Relaxed structures: Fm-3m LuS(100) on Cmcm BaPd(111)

8 cells of LuS(100) on 3 of BaPd(111), with [01-1] along [11-2]; the film is strained by +3.5% and −0.9% in the plane and −0.1% along its normal. The learned potential PET-MAD placed the film on the substrate, for up to three pairs of terminations. DFT then relaxed up to 6 Å on each side of the interface, with the rest of the substrate held and the rest of the film rigid, and the same atoms of each slab alone.

The interface (24 Ba, 40 Lu, 24 Pd and 40 S atoms), relaxed in r2SCAN+rVV10:
128
Lattice="-4.7688 6.1827 0 -14.1351 -6.1827 0 0 0 38.4" pbc="T T F"
Ba -17.229 -0.681 7.504
Ba -10.928 -0.681 7.504
Ba -4.627 -0.681 7.504
Pd -11.028 -3.93 7.701
Pd -9.496 2.252 7.701
Pd -3.195 2.252 7.701
Ba -14.183 -3.217 8.205
Ba -7.882 -3.217 8.205
Ba -6.349 2.965 8.205
Pd -14.154 0.046 8.46
Pd -7.853 0.046 8.46
Pd -1.552 0.046 8.46
Pd -15.734 -1.352 10.354
Pd -9.432 -1.352 10.354
Pd -3.131 -1.352 10.354
Ba -10.936 -4.247 10.688
Ba -9.404 1.936 10.688
Ba -3.102 1.936 10.688
Ba -12.648 -0.554 11.268
Ba -6.347 -0.554 11.268
Ba -4.815 5.629 11.268
Pd -14.175 -3.45 11.485
Pd -12.643 2.733 11.485
Pd -6.341 2.733 11.485
Ba -15.683 -1.526 13.542
Ba -9.363 -1.521 13.544
Pd -14.232 1.418 13.512
Pd -7.893 1.384 13.529
Pd -1.606 1.42 13.607
Ba -7.803 4.65 13.627
Ba -12.671 -4.02 14.348
Ba -11.121 2.167 14.32
Pd -12.723 -0.772 14.508
Ba -4.822 2.157 14.46
Pd -6.396 -0.798 14.616
Pd -4.89 5.396 14.655
Ba -7.788 1.148 16.841
Ba -14.011 1.276 16.785
Pd -7.82 -2.007 16.909
Pd -13.971 -1.866 16.93
Ba -1.391 1.163 16.929
Ba -10.924 -1.306 16.985
Pd -6.245 4.116 16.961
Ba -17.087 -1.282 17.076
Ba -4.627 -1.345 17.161
Pd -12.448 -4.125 17.547
Pd -10.964 1.996 17.5
Pd -4.595 2.021 17.956
Lu -8.3 -2.085 19.804
Lu -13.847 -1.482 19.825
Lu -11.503 -4.422 20.045
Lu -10.819 1.12 20.043
S -13.558 1.355 20.035
S -14.178 -4.101 20.075
S -5.684 -2.36 20.093
S -11.084 -1.662 20.072
S -16.489 -0.97 20.115
S -2.853 -0.183 20.084
S -8.149 0.653 20.055
Lu -5.476 0.369 20.207
Lu -2.683 2.487 20.214
S -5.25 3.006 20.184
Lu -7.796 3.353 20.194
Lu -5.027 5.602 20.246
S -8.455 -2.082 22.638
S -13.78 -1.312 22.645
S -11.403 -4.393 22.726
Lu -14.061 -4.01 22.75
Lu -11.116 -1.688 22.736
Lu -8.195 0.625 22.741
S -10.853 1.019 22.724
Lu -13.517 1.392 22.72
Lu -5.794 -2.462 22.751
Lu -16.442 -0.913 22.765
Lu -2.867 -0.144 22.775
S -5.532 0.246 22.791
S -2.588 2.564 22.795
Lu -5.248 2.946 22.812
S -7.911 3.33 22.785
S -4.971 5.654 22.802
Lu -11.401 -4.396 25.417
S -14.062 -4.009 25.417
S -5.802 -2.463 25.417
Lu -8.463 -2.077 25.417
S -11.124 -1.691 25.417
Lu -13.785 -1.304 25.417
S -16.446 -0.918 25.417
S -2.864 -0.145 25.417
Lu -5.525 0.242 25.417
S -8.186 0.628 25.417
Lu -10.847 1.014 25.417
S -13.508 1.401 25.417
Lu -2.588 2.56 25.417
S -5.249 2.946 25.417
Lu -7.91 3.333 25.417
Lu -4.972 5.651 25.417
S -11.401 -4.393 28.049
S -8.463 -2.075 28.049
S -13.785 -1.302 28.049
S -5.526 0.244 28.049
S -10.848 1.017 28.049
S -2.588 2.562 28.049
S -7.91 3.335 28.049
S -4.972 5.654 28.049
Lu -14.061 -4.008 28.106
Lu -5.801 -2.462 28.106
Lu -11.123 -1.689 28.106
Lu -16.445 -0.917 28.106
Lu -2.864 -0.144 28.106
Lu -8.186 0.629 28.106
Lu -13.508 1.402 28.106
Lu -5.248 2.948 28.106
Lu -11.399 -4.396 30.607
Lu -8.462 -2.077 30.607
Lu -13.784 -1.304 30.607
Lu -5.524 0.241 30.607
Lu -10.846 1.014 30.607
Lu -2.586 2.56 30.607
Lu -7.909 3.333 30.607
Lu -4.971 5.651 30.607
S -14.06 -4.008 30.907
S -5.8 -2.462 30.907
S -11.122 -1.689 30.907
S -16.444 -0.916 30.907
S -2.862 -0.143 30.907
S -8.184 0.63 30.907
S -13.506 1.402 30.907
S -5.247 2.948 30.907

The slab of Cmcm BaPd(111) alone (24 Ba and 24 Pd atoms), relaxed in r2SCAN+rVV10:
48
Lattice="-4.7688 6.1827 0 -14.1351 -6.1827 0 0 0 23.04" pbc="T T F"
Ba -17.229 -0.681 6.535
Ba -10.928 -0.681 6.535
Ba -4.627 -0.681 6.535
Pd -11.028 -3.93 6.731
Pd -9.496 2.252 6.731
Pd -3.195 2.252 6.731
Ba -14.183 -3.217 7.235
Ba -7.882 -3.217 7.235
Ba -6.349 2.965 7.235
Pd -14.154 0.046 7.491
Pd -7.853 0.046 7.491
Pd -1.552 0.046 7.491
Pd -15.734 -1.352 9.385
Pd -9.432 -1.352 9.385
Pd -3.131 -1.352 9.385
Ba -10.936 -4.247 9.718
Ba -9.404 1.936 9.718
Ba -3.102 1.936 9.718
Ba -12.648 -0.554 10.299
Ba -6.347 -0.554 10.299
Ba -4.815 5.629 10.299
Pd -14.175 -3.45 10.516
Pd -12.643 2.733 10.516
Pd -6.341 2.733 10.516
Pd -14.123 1.37 12.539
Pd -7.82 1.37 12.54
Pd -1.52 1.369 12.539
Ba -15.646 -1.52 12.744
Ba -9.345 -1.52 12.745
Ba -7.812 4.663 12.745
Ba -12.594 -4.023 13.332
Ba -11.06 2.16 13.33
Ba -4.759 2.159 13.331
Pd -12.535 -0.76 13.649
Pd -6.232 -0.761 13.646
Pd -4.701 5.422 13.646
Pd -14.159 -2.116 15.537
Pd -7.851 -2.116 15.536
Pd -6.319 4.065 15.537
Ba -7.807 1.15 15.798
Ba -1.506 1.149 15.799
Ba -14.109 1.152 15.797
Pd -12.521 -4.289 16.313
Pd -10.989 1.888 16.311
Pd -4.686 1.888 16.313
Ba -17.383 -1.399 16.538
Ba -11.084 -1.399 16.538
Ba -4.782 -1.399 16.539

The strained slab of Fm-3m LuS(100) alone (40 Lu and 40 S atoms), relaxed in r2SCAN+rVV10:
80
Lattice="-4.7688 6.1827 0 -14.1351 -6.1827 0 0 0 24" pbc="T T F"
S -14.044 -4.023 6.523
S -5.784 -2.477 6.524
S -11.106 -1.704 6.523
S -16.428 -0.931 6.524
S -2.846 -0.158 6.523
S -8.168 0.615 6.523
S -13.49 1.387 6.524
S -5.231 2.933 6.524
Lu -11.383 -4.409 6.873
Lu -8.445 -2.09 6.874
Lu -13.767 -1.318 6.873
Lu -5.507 0.227 6.873
Lu -10.829 1 6.873
Lu -2.57 2.546 6.873
Lu -7.892 3.32 6.873
Lu -4.954 5.638 6.873
Lu -14.044 -4.023 9.29
Lu -5.785 -2.476 9.29
Lu -11.106 -1.703 9.29
Lu -16.428 -0.931 9.29
Lu -2.846 -0.158 9.29
Lu -8.168 0.613 9.29
Lu -13.491 1.388 9.29
Lu -5.23 2.933 9.29
S -11.383 -4.409 9.397
S -8.445 -2.091 9.397
S -13.767 -1.318 9.397
S -5.507 0.229 9.397
S -10.829 1.001 9.397
S -2.57 2.547 9.397
S -7.892 3.319 9.397
S -4.954 5.638 9.397
Lu -11.383 -4.409 12.002
S -14.044 -4.022 12.002
S -5.784 -2.477 12.002
Lu -8.445 -2.09 12.002
S -11.106 -1.704 12.002
Lu -13.767 -1.317 12.002
S -16.428 -0.931 12.002
S -2.846 -0.158 12.002
Lu -5.507 0.228 12.002
S -8.169 0.615 12.002
Lu -10.83 1.001 12.002
S -13.491 1.388 12.002
Lu -2.57 2.547 12.002
S -5.231 2.933 12.002
Lu -7.892 3.32 12.002
Lu -4.954 5.638 12.002
S -11.383 -4.407 14.634
S -8.445 -2.088 14.634
S -13.767 -1.315 14.634
S -5.508 0.231 14.634
S -10.83 1.003 14.634
S -2.57 2.549 14.634
S -7.892 3.322 14.634
S -4.955 5.64 14.634
Lu -14.043 -4.021 14.691
Lu -5.783 -2.475 14.691
Lu -11.105 -1.703 14.691
Lu -16.428 -0.93 14.691
Lu -2.846 -0.157 14.691
Lu -8.168 0.616 14.691
Lu -13.49 1.389 14.691
Lu -5.23 2.934 14.691
Lu -11.382 -4.409 17.192
Lu -8.444 -2.09 17.192
Lu -13.766 -1.317 17.192
Lu -5.506 0.228 17.192
Lu -10.828 1.001 17.192
Lu -2.569 2.547 17.192
Lu -7.891 3.32 17.192
Lu -4.953 5.638 17.192
S -14.042 -4.021 17.492
S -5.782 -2.475 17.492
S -11.104 -1.702 17.492
S -16.426 -0.929 17.492
S -2.844 -0.157 17.492
S -8.166 0.616 17.492
S -13.489 1.389 17.492
S -5.229 2.935 17.492
